Relaxed structures: Pnma Sb2S3(100) on P4/nmm BiOCl(001)

1 cell of Sb2S3(100) on 3 of BiOCl(001), with [010] along [100]; the film is strained by +4.1% and +1.4% in the plane and −1.7% along its normal. The learned potential PET-MAD placed the film on the substrate, for up to three pairs of terminations. DFT then relaxed up to 6 Å on each side of the interface, with the rest of the substrate held and the rest of the film rigid, and the same atoms of each slab alone.

The interface (18 Bi, 18 Cl, 18 O, 24 S and 16 Sb atoms), relaxed in r2SCAN+rVV10:
94
Lattice="3.8929 0 0 0 11.6787 0 0 0 57.6" pbc="T T F"
Cl 1.946 0.004 6.853
Cl 1.946 3.897 6.853
Cl 1.946 7.79 6.853
Bi 3.888 1.946 8.228
Bi 3.888 5.839 8.228
Bi 3.888 9.732 8.228
O 3.892 0.004 9.482
O 1.945 1.949 9.481
O 3.892 3.897 9.482
O 1.945 5.842 9.481
O 3.892 7.79 9.482
O 1.945 9.735 9.481
Bi 1.944 0.005 10.731
Bi 1.944 3.898 10.731
Bi 1.944 7.79 10.731
Cl 0 1.946 12.07
Cl 0 5.839 12.07
Cl 0 9.732 12.07
Cl 1.946 0 14.245
Cl 1.946 3.893 14.245
Cl 1.946 7.786 14.245
Bi 0 1.946 15.576
Bi 0 5.839 15.576
Bi 0 9.732 15.576
O 0 0 16.834
O 1.946 1.946 16.834
O 0 3.893 16.834
O 1.946 5.839 16.834
O 0 7.786 16.834
O 1.946 9.732 16.834
Bi 1.946 0 18.092
Bi 1.946 3.893 18.092
Bi 1.946 7.786 18.092
Cl 0 1.946 19.422
Cl 0 5.839 19.422
Cl 0 9.732 19.422
Cl 1.946 0 21.597
Cl 1.946 3.893 21.597
Cl 1.946 7.786 21.597
Bi 3.891 1.949 22.915
Bi 3.889 5.836 22.929
Bi 3.889 9.725 22.936
O 3.891 0.006 24.178
O 1.945 1.944 24.173
O 3.889 3.883 24.177
O 1.942 5.834 24.177
O 3.888 7.782 24.186
O 1.944 9.732 24.187
Bi 1.945 0.017 25.413
Bi 1.948 3.89 25.432
Bi 1.938 7.762 25.439
Cl 3.875 5.82 26.73
Cl 3.89 1.937 26.828
Cl 0.003 9.747 26.776
S 1.633 7.545 29.349
S 3.555 4.588 30.097
Sb 3.564 9.242 30.06
S 1.619 11.096 31.057
Sb 1.611 5.776 31.191
Sb 3.563 1.781 31.945
S 3.567 8.365 32.332
S 1.618 3.098 32.948
Sb 1.6 10.144 33.316
S 3.564 0.272 33.928
S 1.618 6.048 34.945
Sb 3.569 4.294 35.591
S 3.566 8.894 35.857
S 1.622 2.506 36.632
Sb 1.62 7.627 36.894
Sb 3.57 0.108 37.58
S 3.568 5.246 37.851
S 1.625 10.536 38.629
Sb 1.622 3.455 38.897
S 3.564 1.693 39.525
S 1.618 7.537 40.575
Sb 3.56 9.294 41.212
S 3.563 4.681 41.483
S 1.616 11.078 42.262
Sb 1.617 5.95 42.517
Sb 3.559 1.789 43.22
S 3.564 8.341 43.472
S 1.61 3.046 44.261
Sb 1.614 10.129 44.52
S 3.564 0.211 45.164
S 1.614 6.114 46.186
Sb 3.56 4.329 46.827
S 3.564 8.945 47.18
S 1.621 2.584 47.837
Sb 1.617 7.615 48.168
Sb 3.563 11.647 48.916
S 3.564 5.3 49.076
S 1.617 10.513 50.046
Sb 1.617 3.427 50.115
S 3.564 1.737 50.758

The strained slab of Pnma Sb2S3(100) alone (24 S and 16 Sb atoms), relaxed in r2SCAN+rVV10:
40
Lattice="3.8929 0 0 0 11.6787 0 0 0 34.56" pbc="T T F"
S 1.601 7.501 6.578
Sb 3.546 9.193 7.219
S 3.543 4.603 7.285
S 1.6 11.064 8.258
Sb 1.597 5.732 8.419
Sb 3.546 1.703 9.164
S 3.548 8.349 9.498
S 1.6 3.031 10.157
Sb 1.594 10.094 10.508
S 3.545 0.201 11.146
S 1.596 5.977 12.169
Sb 3.547 4.223 12.815
S 3.544 8.823 13.081
S 1.6 2.435 13.857
Sb 1.598 7.556 14.118
Sb 3.548 0.037 14.804
S 3.545 5.175 15.075
S 1.603 10.465 15.853
Sb 1.6 3.384 16.121
S 3.542 1.622 16.749
S 1.596 7.466 17.799
Sb 3.538 9.223 18.436
S 3.541 4.609 18.707
S 1.594 11.007 19.486
Sb 1.595 5.879 19.741
Sb 3.537 1.718 20.444
S 3.542 8.27 20.696
S 1.588 2.975 21.486
Sb 1.592 10.058 21.744
S 3.542 0.14 22.388
S 1.592 6.043 23.41
Sb 3.538 4.258 24.051
S 3.542 8.874 24.404
S 1.599 2.513 25.061
Sb 1.595 7.544 25.392
Sb 3.541 11.576 26.14
S 3.542 5.229 26.3
Sb 1.595 3.356 27.339
S 1.595 10.442 27.27
S 3.542 1.666 27.982
